Relaxed structures from a DFT study of interstitial Al at the Si core of the basal 90° Shockley partial in SiC (P63mc)

They can include metastable forms and reference structures, such as a clean host or a free molecule. Learned potentials proposed many of the starting structures, and made any amorphous part.

The defect in the dipole's cell (AlC448Si448, net moment 1 μB), relaxed in r2SCAN:
897
Lattice="19.5527 -20.1928 -1.5565 17.7566 20.1928 1.5522 0 0 12.3107" pbc="T T T"
C 26.291 -2.888 -0.164
Si 8.972 -2.388 -0.184
C 8.887 -5.507 -0.062
Si 24.424 -2.141 -0.096
C 17.6 -17.961 -0.009
Si 19.387 -17.34 -0.006
C 19.465 -15.448 -0.008
Si 15.955 -14.783 -0.007
Si 21.251 -14.825 -0.011
C 15.977 -12.897 -0.009
C 21.286 -12.924 -0.015
Si 14.209 -12.271 -0.008
Si 19.514 -12.29 -0.012
Si 24.853 -12.313 -0.023
C 14.203 -10.4 -0.011
C 19.515 -10.401 -0.013
C 24.861 -10.403 -0.019
Si 12.426 -9.792 -0.011
Si 17.737 -9.768 -0.012
Si 23.072 -9.771 -0.017
Si 28.433 -9.764 -0.021
C 12.405 -7.918 -0.018
C 17.707 -7.877 -0.012
C 23.051 -7.87 -0.017
C 28.444 -7.835 -0.02
Si 8.88 -7.357 -0.033
Si 14.163 -7.284 -0.012
Si 19.474 -7.248 -0.014
Si 24.828 -7.232 -0.019
Si 30.24 -7.21 -0.024
C 14.119 -5.408 -0.01
C 19.412 -5.359 -0.014
C 24.771 -5.345 -0.02
C 30.275 -5.298 -0.032
Si 10.64 -4.889 -0.019
Si 5.412 -4.816 -0.02
Si 15.861 -4.75 -0.009
Si 21.172 -4.717 -0.02
Si 26.559 -4.708 -0.03
Si 32.1 -4.684 -0.019
C 10.649 -3.058 -0.009
C 5.497 -2.929 -0.018
C 15.758 -2.859 -0.003
C 21.039 -2.818 -0.031
C 32.23 -2.778 -0.035
Si 13.977 -2.255 0.001
Si 3.8 -2.24 0.012
Si 19.23 -2.199 -0.015
Si 30.448 -2.098 -0.028
C 13.775 -0.367 0.025
C 19.032 -0.314 -0.007
C 36.033 -0.302 -0.003
C 4.065 -0.347 0.073
Si 5.939 0.242 0.123
Si 11.984 0.228 0.069
Si 27.214 0.53 0.422
Si 9.403 0.203 1.201
Si 26.282 -1.871 1.334
C 8.073 -3.031 1.363
Si 25.106 0.423 1.405
C 8.967 2.094 1.412
C 20.246 -17.979 1.537
C 22.127 -15.467 1.53
C 16.821 -15.425 1.532
Si 23.925 -14.852 1.521
Si 18.596 -14.805 1.53
C 13.33 -12.874 1.532
C 18.627 -12.911 1.528
C 23.955 -12.941 1.519
Si 16.86 -12.278 1.529
Si 22.178 -12.3 1.525
C 11.547 -10.411 1.529
C 16.857 -10.397 1.528
C 22.184 -10.403 1.525
C 27.539 -10.411 1.517
Si 9.77 -9.81 1.527
Si 15.08 -9.776 1.529
Si 20.4 -9.769 1.526
Si 25.759 -9.758 1.519
C 9.761 -7.946 1.513
C 15.054 -7.894 1.526
C 20.373 -7.872 1.526
C 25.759 -7.835 1.519
Si 11.524 -7.327 1.527
Si 16.813 -7.259 1.528
Si 22.146 -7.242 1.522
Si 27.552 -7.183 1.52
C 6.258 -5.46 1.517
C 11.502 -5.467 1.529
C 16.757 -5.374 1.529
C 22.083 -5.352 1.523
C 27.56 -5.245 1.518
Si 8.029 -4.88 1.458
Si 13.233 -4.789 1.528
Si 18.508 -4.729 1.527
Si 23.85 -4.708 1.515
Si 29.434 -4.651 1.527
C 2.902 -2.874 1.542
C 13.159 -2.898 1.54
C 18.388 -2.836 1.529
C 23.669 -2.819 1.508
Si 6.376 -2.36 1.527
Si 11.39 -2.312 1.525
Si 16.59 -2.217 1.538
Si 21.865 -2.179 1.521
Si 33.182 -2.17 1.517
C 21.66 -0.293 1.526
C 33.396 -0.274 1.51
Si 19.868 0.329 1.537
Si 35.192 0.341 1.529
C 14.374 2.178 1.549
C 19.71 2.221 1.541
Si 5.189 2.796 1.544
Si 10.751 2.757 1.514
Si 16.146 2.821 1.545
Si 21.455 2.869 1.541
C 5.253 4.696 1.534
C 10.687 4.66 1.529
C 16.063 4.712 1.542
C 21.39 4.751 1.548
Si 7.059 5.307 1.507
Si 12.468 5.315 1.538
Si 17.834 5.354 1.544
C 7.079 7.228 1.523
C 12.444 7.226 1.539
C 17.797 7.249 1.544
C 28.425 7.322 1.548
Si 10.655 7.853 1.535
Si 16.013 7.869 1.543
Si 21.341 7.883 1.547
C 10.659 9.771 1.537
C 16.008 9.763 1.543
C 21.329 9.761 1.545
C 26.642 9.773 1.542
Si 14.231 10.401 1.541
Si 19.559 10.393 1.544
Si 24.866 10.379 1.543
C 24.864 12.246 1.537
C 14.256 12.307 1.543
C 19.574 12.284 1.545
Si 16.046 12.927 1.545
Si 21.35 12.895 1.543
C 16.107 14.822 1.547
C 21.394 14.777 1.544
Si 17.904 15.448 1.549
Si 16.287 17.995 1.548
C 29.788 -2.814 1.558
C 11.151 -0.422 1.591
C 1.359 -0.317 1.553
C 16.376 -0.332 1.556
Si 3.164 0.302 1.569
Si 14.558 0.284 1.581
Si 30.024 0.478 1.563
C 3.363 2.193 1.552
C 24.91 2.335 1.562
C 30.14 2.348 1.573
Si 31.899 2.927 1.552
Si 26.659 2.973 1.614
C 26.664 4.837 1.582
C 31.943 4.803 1.55
Si 23.146 5.396 1.556
Si 28.425 5.457 1.556
C 23.117 7.277 1.551
Si 26.649 7.912 1.553
C 18.028 17.344 1.554
C 6.749 -0.525 1.759
C 28.299 -0.034 1.836
Al 28.313 -1.92 2.256
C 8.278 -0.529 2.472
Si 8.807 -2.36 2.906
Si 8.879 -7.344 3.047
C 8.876 -5.483 3.021
Si 10.613 -4.834 3.049
Si 24.541 -2.089 3.03
C 24.332 -0.216 3.03
Si 7.944 2.718 2.971
C 7.956 4.641 3.024
C 17.596 -17.96 3.074
Si 19.384 -17.339 3.075
C 19.462 -15.447 3.07
Si 15.959 -14.777 3.072
Si 21.248 -14.824 3.068
C 15.98 -12.894 3.069
C 21.284 -12.923 3.064
Si 14.21 -12.274 3.073
Si 19.512 -12.29 3.067
Si 24.856 -12.314 3.055
C 14.204 -10.403 3.069
C 19.515 -10.399 3.067
C 24.865 -10.401 3.058
Si 12.428 -9.796 3.067
Si 17.736 -9.768 3.068
Si 23.079 -9.762 3.061
Si 28.433 -9.761 3.057
C 12.412 -7.928 3.061
C 17.708 -7.877 3.067
C 23.066 -7.852 3.06
C 28.444 -7.829 3.063
Si 14.165 -7.285 3.064
Si 19.475 -7.247 3.065
Si 24.848 -7.208 3.056
Si 30.243 -7.213 3.073
C 14.122 -5.409 3.063
C 19.413 -5.358 3.066
C 24.812 -5.295 3.052
C 30.284 -5.302 3.085
Si 5.413 -4.821 3.066
Si 15.861 -4.748 3.068
Si 21.174 -4.715 3.062
Si 26.61 -4.654 3.06
Si 32.123 -4.71 3.078
C 5.503 -2.943 3.074
C 10.572 -2.939 3.055
C 15.755 -2.855 3.075
C 21.038 -2.821 3.067
C 32.332 -2.819 3.111
C 26.506 -2.738 3.108
Si 3.795 -2.25 3.082
Si 13.967 -2.249 3.083
Si 19.23 -2.2 3.072
Si 30.646 -2.114 3.09
C 3.981 -0.351 3.112
C 13.689 -0.366 3.139
C 19.024 -0.315 3.071
C 36.025 -0.3 3.083
C 30.893 -0.23 3.051
Si 5.772 0.239 3.147
Si 0.524 0.322 3.098
Si 17.23 0.311 3.084
Si 22.51 0.373 3.054
Si 32.624 0.381 3.072
C 6.074 2.13 3.067
C 11.658 2.12 3.085
C 17.06 2.204 3.082
C 22.336 2.254 3.083
C 32.743 2.271 3.088
Si 2.499 2.83 3.095
Si 13.448 2.782 3.088
Si 18.815 2.843 3.079
Si 24.068 2.916 3.094
Si 34.512 2.88 3.084
Si 29.299 3.027 3.107
C 13.375 4.681 3.079
C 18.736 4.73 3.082
C 24.028 4.793 3.105
C 29.31 4.871 3.094
Si 9.759 5.279 3.063
Si 15.155 5.335 3.082
Si 20.496 5.373 3.086
Si 25.78 5.441 3.114
Si 31.081 5.449 3.088
C 9.759 7.208 3.072
C 15.121 7.238 3.082
C 20.461 7.261 3.086
C 25.768 7.308 3.096
Si 7.979 7.862 3.066
Si 13.333 7.86 3.08
Si 18.682 7.876 3.083
Si 23.992 7.899 3.09
Si 29.31 7.919 3.087
C 13.334 9.766 3.081
C 18.672 9.763 3.083
C 23.982 9.766 3.083
Si 11.556 10.417 3.077
Si 16.9 10.397 3.082
Si 22.211 10.386 3.083
C 11.574 12.34 3.079
C 16.922 12.296 3.084
C 22.217 12.267 3.082
Si 13.373 12.949 3.08
Si 18.704 12.915 3.085
Si 23.99 12.864 3.075
C 18.762 14.805 3.087
C 13.427 14.851 3.08
Si 20.547 15.425 3.086
Si 15.241 15.466 3.086
C 15.375 17.364 3.087
Si 18.929 17.978 3.096
Si 11.814 0.219 3.186
C 27.54 2.43 3.185
Si 27.921 0.651 3.509
Si 8.341 0.212 4.293
C 8.059 -3.01 4.496
Si 30.013 0.552 4.506
C 8.797 2.081 4.502
C 20.245 -17.978 4.612
C 22.126 -15.465 4.605
C 16.812 -15.433 4.611
Si 23.924 -14.85 4.596
Si 18.591 -14.81 4.61
C 13.323 -12.888 4.611
C 18.624 -12.914 4.607
C 23.955 -12.939 4.594
Si 16.857 -12.281 4.609
Si 22.179 -12.297 4.601
C 11.547 -10.411 4.607
C 16.856 -10.399 4.608
C 22.187 -10.397 4.601
C 27.538 -10.409 4.593
Si 9.77 -9.811 4.602
Si 15.08 -9.775 4.607
Si 20.404 -9.764 4.603
Si 25.758 -9.755 4.597
C 9.761 -7.948 4.586
C 15.054 -7.892 4.605
C 20.383 -7.864 4.603
C 25.757 -7.83 4.598
Si 11.523 -7.325 4.591
Si 16.813 -7.258 4.606
Si 22.158 -7.228 4.6
Si 27.545 -7.185 4.604
C 6.258 -5.466 4.598
C 11.5 -5.461 4.582
C 16.756 -5.374 4.607
C 22.107 -5.33 4.599
C 27.536 -5.249 4.611
Si 8.02 -4.871 4.557
Si 13.239 -4.8 4.602
Si 18.508 -4.729 4.606
Si 23.882 -4.673 4.594
Si 29.348 -4.615 4.591
C 2.905 -2.868 4.624
C 13.172 -2.92 4.611
C 18.386 -2.836 4.61
C 23.755 -2.772 4.595
C 29.362 -2.62 4.552
Si 11.408 -2.365 4.625
Si 6.381 -2.301 4.609
Si 16.591 -2.218 4.615
Si 21.901 -2.172 4.6
Si 33.206 -2.17 4.64
C 1.375 -0.318 4.646
C 16.39 -0.332 4.622
C 21.66 -0.293 4.584
C 33.405 -0.276 4.628
Si 14.584 0.286 4.639
Si 19.867 0.328 4.604
Si 35.194 0.342 4.63
Si 25.088 0.404 4.602
C 3.378 2.188 4.636
C 14.39 2.18 4.622
C 19.708 2.22 4.618
C 24.954 2.295 4.639
C 30.165 2.405 4.635
Si 10.681 2.685 4.598
Si 5.209 2.781 4.628
Si 16.154 2.824 4.621
Si 21.452 2.867 4.62
Si 31.914 2.948 4.628
C 10.654 4.62 4.609
C 5.261 4.686 4.615
C 16.068 4.714 4.62
C 21.388 4.751 4.626
C 31.951 4.817 4.626
Si 7.066 5.294 4.586
Si 12.451 5.296 4.615
Si 17.837 5.355 4.621
Si 23.139 5.411 4.631
Si 28.426 5.455 4.641
C 7.081 7.221 4.601
C 12.435 7.216 4.616
C 17.798 7.25 4.622
C 23.113 7.286 4.629
C 28.426 7.32 4.63
Si 10.653 7.854 4.612
Si 16.014 7.869 4.62
Si 21.339 7.887 4.625
Si 26.649 7.912 4.633
C 10.658 9.773 4.615
C 16.008 9.764 4.621
C 21.327 9.764 4.622
C 26.641 9.772 4.62
Si 14.232 10.403 4.619
Si 19.558 10.393 4.622
Si 24.866 10.381 4.62
C 14.256 12.31 4.621
C 19.573 12.284 4.623
C 24.865 12.251 4.614
Si 16.046 12.928 4.623
Si 21.348 12.894 4.622
C 16.108 14.824 4.627
C 21.393 14.776 4.623
Si 17.905 15.449 4.628
C 18.029 17.347 4.635
Si 16.286 17.996 4.636
Si 27.312 -2.027 4.7
C 6.597 -0.404 4.688
Si 3.192 0.297 4.67
Si 26.664 2.997 4.696
C 26.659 4.85 4.666
C 11.018 -0.536 4.835
C 26.878 -0.204 4.795
C 9.479 -0.556 5.513
Si 8.972 -2.388 5.971
C 17.593 -17.964 6.148
C 19.462 -15.45 6.147
Si 15.943 -14.795 6.149
Si 21.249 -14.825 6.145
C 15.97 -12.906 6.146
C 21.285 -12.923 6.141
Si 14.205 -12.276 6.148
Si 19.513 -12.29 6.143
Si 24.854 -12.311 6.132
C 14.201 -10.403 6.145
C 19.517 -10.398 6.142
C 24.863 -10.399 6.135
Si 12.425 -9.792 6.145
Si 17.738 -9.767 6.144
Si 23.08 -9.758 6.139
Si 28.433 -9.763 6.134
C 12.405 -7.919 6.138
C 17.711 -7.875 6.143
C 23.069 -7.846 6.139
C 28.443 -7.834 6.137
Si 8.88 -7.357 6.122
Si 14.162 -7.284 6.143
Si 19.479 -7.244 6.142
Si 24.851 -7.201 6.137
Si 30.238 -7.207 6.132
C 8.887 -5.508 6.093
C 14.118 -5.408 6.145
C 19.419 -5.354 6.142
C 24.819 -5.286 6.137
C 30.265 -5.283 6.127
Si 10.639 -4.889 6.136
Si 5.413 -4.816 6.135
Si 15.859 -4.75 6.146
Si 21.182 -4.71 6.138
Si 32.093 -4.689 6.142
C 10.649 -3.058 6.145
C 5.498 -2.929 6.137
C 21.052 -2.815 6.139
C 32.183 -2.781 6.136
Si 19.236 -2.2 6.146
Si 30.393 -2.096 6.123
C 24.22 -0.258 6.107
C 30.671 -0.212 6.103
Si 22.471 0.351 6.129
Si 32.525 0.376 6.14
C 11.684 2.121 6.14
Si 7.955 2.722 6.09
C 7.96 4.645 6.124
Si 9.76 5.283 6.143
C 9.759 7.211 6.149
Si 7.979 7.863 6.143
Si 19.383 -17.342 6.151
Si 26.612 -4.626 6.17
C 15.754 -2.859 6.151
C 26.544 -2.688 6.241
Si 13.974 -2.255 6.156
Si 3.801 -2.24 6.168
Si 24.603 -2.112 6.153
C 13.773 -0.367 6.181
C 4.066 -0.347 6.229
C 19.034 -0.314 6.153
C 36.037 -0.303 6.162
Si 11.983 0.228 6.224
Si 0.52 0.323 6.175
Si 17.224 0.311 6.166
C 6.105 2.139 6.184
C 17.059 2.203 6.163
C 22.339 2.245 6.154
C 32.715 2.26 6.166
C 27.517 2.357 6.24
Si 2.496 2.833 6.17
Si 13.46 2.794 6.152
Si 18.816 2.84 6.16
Si 24.06 2.934 6.162
Si 34.497 2.87 6.166
Si 29.275 2.95 6.187
C 13.379 4.688 6.154
C 18.736 4.728 6.162
C 24.025 4.802 6.168
C 29.296 4.822 6.177
Si 15.157 5.338 6.156
Si 20.498 5.371 6.165
Si 25.779 5.446 6.195
Si 31.067 5.427 6.166
C 15.123 7.239 6.158
C 20.461 7.26 6.164
C 25.767 7.311 6.177
Si 13.335 7.858 6.155
Si 18.682 7.876 6.162
Si 23.991 7.9 6.169
Si 29.309 7.92 6.166
C 13.336 9.764 6.156
C 18.673 9.763 6.161
C 23.982 9.767 6.161
Si 11.558 10.411 6.156
Si 16.9 10.397 6.161
Si 22.211 10.387 6.161
C 11.581 12.327 6.161
C 16.922 12.296 6.162
C 22.217 12.266 6.159
Si 13.378 12.942 6.165
Si 18.704 12.916 6.163
Si 23.991 12.862 6.155
C 13.436 14.84 6.174
C 18.762 14.806 6.166
Si 20.547 15.427 6.165
Si 15.247 15.463 6.172
C 15.39 17.36 6.188
Si 18.932 17.979 6.18
Si 5.939 0.242 6.279
Si 27.161 0.544 6.542
Si 9.403 0.203 7.356
C 8.074 -3.031 7.519
Si 8.029 -4.88 7.614
Si 25.068 0.53 7.567
C 8.967 2.094 7.568
C 20.245 -17.981 7.691
C 22.126 -15.467 7.684
C 16.812 -15.432 7.686
Si 23.925 -14.852 7.675
Si 18.59 -14.809 7.684
C 13.326 -12.884 7.688
C 18.624 -12.914 7.682
C 23.955 -12.941 7.673
Si 16.857 -12.282 7.683
Si 22.179 -12.298 7.678
C 11.547 -10.413 7.685
C 16.856 -10.4 7.681
C 22.187 -10.397 7.677
C 27.538 -10.412 7.671
Si 9.77 -9.811 7.683
Si 15.08 -9.778 7.683
Si 20.404 -9.765 7.68
Si 25.758 -9.758 7.674
C 9.761 -7.946 7.669
C 15.054 -7.896 7.68
C 20.382 -7.865 7.68
C 25.758 -7.834 7.675
Si 11.524 -7.328 7.682
Si 16.813 -7.259 7.682
Si 22.157 -7.23 7.678
Si 27.547 -7.193 7.679
C 6.258 -5.46 7.672
C 11.502 -5.467 7.684
C 16.755 -5.375 7.683
C 22.102 -5.334 7.677
C 27.553 -5.27 7.685
Si 13.232 -4.789 7.683
Si 18.506 -4.729 7.68
Si 23.876 -4.68 7.675
Si 29.385 -4.657 7.681
C 2.905 -2.874 7.699
C 13.157 -2.898 7.695
C 18.379 -2.837 7.679
C 23.748 -2.786 7.668
C 29.457 -2.757 7.678
Si 6.377 -2.361 7.682
Si 11.389 -2.312 7.68
Si 16.585 -2.218 7.691
Si 21.906 -2.178 7.677
Si 33.131 -2.172 7.69
C 11.15 -0.422 7.746
C 1.363 -0.318 7.711
C 16.373 -0.332 7.711
C 21.677 -0.295 7.685
C 33.38 -0.28 7.67
Si 3.166 0.301 7.726
Si 14.557 0.284 7.736
Si 19.877 0.327 7.694
Si 35.181 0.337 7.689
Si 29.935 0.397 7.697
C 3.364 2.193 7.708
C 14.374 2.178 7.704
C 19.717 2.219 7.698
C 30.09 2.288 7.724
C 24.909 2.382 7.715
Si 5.189 2.796 7.7
Si 10.75 2.757 7.669
Si 16.145 2.822 7.7
Si 21.464 2.862 7.699
Si 31.866 2.895 7.708
C 5.254 4.696 7.69
C 10.687 4.66 7.684
C 16.063 4.712 7.697
C 21.392 4.747 7.705
C 26.665 4.842 7.741
C 31.925 4.78 7.705
Si 7.059 5.307 7.662
Si 12.468 5.316 7.693
Si 17.834 5.354 7.699
Si 23.144 5.399 7.715
Si 28.426 5.456 7.713
C 7.078 7.229 7.678
C 12.443 7.226 7.694
C 17.797 7.249 7.7
C 23.116 7.279 7.709
C 28.425 7.32 7.704
Si 10.655 7.853 7.691
Si 16.013 7.868 7.698
Si 21.341 7.884 7.703
Si 26.649 7.913 7.711
C 10.658 9.771 7.693
C 16.008 9.763 7.699
C 21.329 9.762 7.7
C 26.642 9.774 7.698
Si 14.232 10.399 7.698
Si 19.559 10.393 7.7
Si 24.866 10.379 7.699
C 24.864 12.246 7.692
C 14.258 12.305 7.702
C 19.575 12.283 7.701
Si 16.047 12.926 7.704
Si 21.35 12.895 7.699
C 16.109 14.82 7.709
C 21.395 14.777 7.7
Si 17.906 15.447 7.709
C 18.032 17.343 7.719
Si 16.291 17.994 7.721
Si 27.658 -2.089 7.758
Si 26.663 2.986 7.775
C 6.75 -0.525 7.914
C 28.159 -0.239 7.901
C 8.279 -0.529 8.627
Si 8.808 -2.36 9.062
Si 7.944 2.718 9.126
C 17.591 -17.962 9.225
Si 19.38 -17.341 9.227
C 19.46 -15.449 9.223
Si 15.956 -14.78 9.226
Si 21.247 -14.824 9.22
C 15.979 -12.897 9.224
C 21.283 -12.924 9.217
Si 14.209 -12.277 9.226
Si 19.512 -12.29 9.22
Si 24.855 -12.315 9.209
C 14.204 -10.405 9.223
C 19.515 -10.4 9.218
C 24.864 -10.404 9.212
Si 12.428 -9.797 9.222
Si 17.736 -9.769 9.22
Si 23.08 -9.762 9.216
Si 28.434 -9.767 9.211
C 12.412 -7.929 9.216
C 17.708 -7.878 9.22
C 23.066 -7.851 9.217
C 28.444 -7.842 9.214
Si 8.88 -7.344 9.203
Si 14.165 -7.286 9.218
Si 19.474 -7.248 9.219
Si 24.85 -7.208 9.215
Si 30.236 -7.208 9.224
C 8.876 -5.483 9.176
C 14.121 -5.409 9.218
C 19.411 -5.359 9.218
C 24.817 -5.296 9.21
C 30.263 -5.289 9.234
Si 5.414 -4.822 9.222
Si 10.613 -4.834 9.205
Si 15.859 -4.749 9.222
Si 21.17 -4.716 9.212
Si 32.094 -4.697 9.228
Si 26.612 -4.631 9.215
C 5.505 -2.944 9.229
C 10.572 -2.939 9.211
C 15.752 -2.855 9.229
C 21.022 -2.824 9.196
C 32.191 -2.801 9.237
C 26.559 -2.695 9.201
Si 3.797 -2.25 9.238
Si 13.966 -2.249 9.238
Si 19.223 -2.202 9.214
Si 24.649 -2.126 9.176
Si 30.413 -2.112 9.236
C 19.022 -0.317 9.222
C 36.022 -0.302 9.235
C 24.406 -0.243 9.162
C 30.827 -0.248 9.189
Si 17.229 0.311 9.237
Si 22.542 0.356 9.207
Si 32.576 0.362 9.218
C 6.074 2.13 9.223
C 11.658 2.119 9.24
C 17.06 2.204 9.236
C 22.35 2.243 9.242
C 32.721 2.256 9.239
Si 2.498 2.829 9.249
Si 13.447 2.782 9.243
Si 18.816 2.843 9.234
Si 34.496 2.871 9.237
C 7.956 4.641 9.18
C 13.374 4.681 9.235
C 18.736 4.729 9.237
C 29.302 4.847 9.247
Si 9.759 5.279 9.218
Si 15.154 5.335 9.237
Si 20.497 5.372 9.241
Si 31.072 5.435 9.244
C 9.758 7.207 9.228
C 15.121 7.238 9.237
C 20.461 7.26 9.241
Si 7.978 7.861 9.221
Si 13.333 7.859 9.236
Si 18.682 7.876 9.239
Si 23.993 7.898 9.247
Si 29.309 7.917 9.243
C 13.333 9.766 9.236
C 18.673 9.762 9.238
C 23.983 9.765 9.239
Si 11.554 10.418 9.233
Si 16.901 10.396 9.238
Si 22.211 10.386 9.239
C 11.572 12.344 9.235
C 16.924 12.294 9.24
C 22.218 12.266 9.237
Si 18.705 12.914 9.241
Si 23.99 12.864 9.231
Si 13.372 12.95 9.237
C 18.764 14.803 9.244
C 13.419 14.852 9.24
Si 20.548 15.424 9.242
Si 15.233 15.466 9.244
C 15.344 17.366 9.247
C 3.983 -0.352 9.267
C 13.687 -0.367 9.294
Si 5.773 0.239 9.302
Si 11.813 0.219 9.341
Si 0.521 0.321 9.252
C 27.531 2.361 9.322
Si 24.071 2.922 9.269
Si 29.281 2.994 9.262
C 24.03 4.795 9.264
Si 25.783 5.439 9.274
C 25.769 7.306 9.253
Si 18.933 17.978 9.255
Si 27.882 0.545 9.632
Si 8.341 0.212 10.448
C 23.955 -12.941 10.749
C 27.538 -10.413 10.749
C 9.762 -7.948 10.741
Si 11.523 -7.325 10.746
Si 27.544 -7.2 10.75
C 11.501 -5.461 10.738
Si 8.021 -4.871 10.713
Si 23.86 -4.694 10.738
C 8.06 -3.01 10.652
C 23.682 -2.798 10.667
Si 21.869 -2.179 10.719
C 21.66 -0.296 10.727
Si 29.984 0.542 10.655
C 8.797 2.081 10.657
Si 7.066 5.293 10.741
C 20.244 -17.978 10.764
C 22.126 -15.465 10.758
C 16.816 -15.43 10.765
Si 23.924 -14.851 10.751
Si 18.593 -14.809 10.763
C 13.326 -12.884 10.766
C 18.626 -12.913 10.761
Si 16.86 -12.279 10.762
Si 22.178 -12.301 10.754
C 11.548 -10.412 10.762
C 16.856 -10.398 10.761
C 22.184 -10.403 10.753
Si 9.771 -9.812 10.757
Si 15.08 -9.775 10.761
Si 20.401 -9.768 10.757
Si 25.757 -9.762 10.751
C 15.053 -7.893 10.759
C 20.375 -7.87 10.757
C 25.753 -7.843 10.753
Si 16.812 -7.259 10.759
Si 22.149 -7.238 10.755
C 6.259 -5.466 10.754
C 16.755 -5.375 10.76
C 22.089 -5.344 10.751
C 27.532 -5.282 10.751
Si 13.239 -4.8 10.758
Si 18.505 -4.731 10.758
Si 29.336 -4.615 10.767
C 2.905 -2.868 10.777
C 13.173 -2.92 10.767
C 18.383 -2.838 10.758
C 29.334 -2.642 10.789
Si 11.409 -2.366 10.781
Si 6.381 -2.301 10.765
Si 16.59 -2.218 10.767
Si 33.166 -2.172 10.756
Si 27.334 -2.1 10.819
C 6.598 -0.405 10.844
C 1.375 -0.318 10.799
C 16.389 -0.332 10.776
C 33.386 -0.278 10.766
Si 3.192 0.297 10.824
Si 14.583 0.286 10.793
Si 19.867 0.328 10.751
Si 35.18 0.34 10.775
Si 25.118 0.381 10.773
C 3.377 2.187 10.791
C 14.39 2.18 10.777
C 19.708 2.22 10.771
C 24.963 2.276 10.8
C 30.154 2.393 10.788
Si 10.681 2.684 10.753
Si 5.209 2.781 10.783
Si 16.153 2.824 10.775
Si 21.454 2.865 10.776
Si 31.904 2.939 10.782
C 10.654 4.619 10.764
C 5.26 4.686 10.769
C 16.068 4.714 10.774
C 21.388 4.749 10.779
C 26.665 4.828 10.815
C 31.947 4.811 10.781
Si 12.451 5.295 10.77
Si 17.836 5.355 10.776
Si 23.14 5.407 10.792
Si 28.428 5.446 10.796
C 7.081 7.221 10.756
C 12.436 7.215 10.772
C 17.798 7.25 10.777
C 23.114 7.283 10.785
C 28.426 7.314 10.784
Si 10.653 7.853 10.767
Si 16.013 7.869 10.775
Si 21.339 7.885 10.78
Si 26.65 7.909 10.788
C 10.659 9.77 10.769
C 16.008 9.764 10.776
C 21.328 9.763 10.778
C 26.642 9.77 10.775
Si 14.232 10.403 10.774
Si 19.559 10.393 10.778
Si 24.867 10.38 10.776
C 14.256 12.31 10.775
C 19.574 12.282 10.779
C 24.866 12.25 10.769
Si 16.046 12.928 10.778
Si 21.349 12.894 10.777
C 16.106 14.822 10.78
C 21.394 14.775 10.779
Si 17.903 15.449 10.782
C 18.024 17.347 10.787
Si 16.277 17.994 10.785
Si 26.678 2.965 10.852
C 11.019 -0.536 10.991
C 26.893 -0.264 10.995
C 9.48 -0.556 11.669
C 24.18 -0.268 12.229
Si 7.955 2.722 12.245
C 30.68 -0.199 12.261
Si 0.517 0.323 12.324
Si 17.223 0.311 12.318
Si 22.456 0.361 12.277
Si 32.53 0.38 12.288
C 6.104 2.139 12.339
C 11.685 2.121 12.296
C 17.057 2.203 12.316
C 22.329 2.25 12.311
C 32.723 2.265 12.318
Si 2.495 2.833 12.323
Si 13.46 2.794 12.307
Si 18.814 2.841 12.313
Si 24.068 2.91 12.331
Si 34.501 2.873 12.318
Si 29.287 2.96 12.344
C 7.96 4.644 12.279
C 13.379 4.688 12.31
C 18.735 4.728 12.316
C 24.028 4.788 12.323
C 29.303 4.83 12.333
Si 9.76 5.282 12.298
Si 15.157 5.338 12.312
Si 20.497 5.371 12.318
Si 25.781 5.433 12.346
Si 31.072 5.433 12.323
C 9.76 7.21 12.305
C 15.123 7.239 12.313
C 20.461 7.26 12.319
C 25.768 7.303 12.329
Si 7.979 7.861 12.298
Si 13.334 7.858 12.31
Si 18.682 7.876 12.317
Si 23.993 7.897 12.323
Si 29.31 7.919 12.32
C 13.335 9.764 12.311
C 18.673 9.763 12.316
C 23.983 9.765 12.316
Si 11.557 10.412 12.309
Si 16.9 10.397 12.315
Si 22.211 10.385 12.316
C 11.578 12.329 12.311
C 16.923 12.295 12.317
C 22.218 12.265 12.315
Si 13.374 12.947 12.315
Si 18.704 12.915 12.317
Si 23.991 12.861 12.31
C 13.429 14.846 12.317
C 18.762 14.806 12.319
Si 20.547 15.427 12.319
Si 15.239 15.465 12.318
C 15.367 17.363 12.319
Si 18.931 17.978 12.33
C 27.542 2.355 12.395
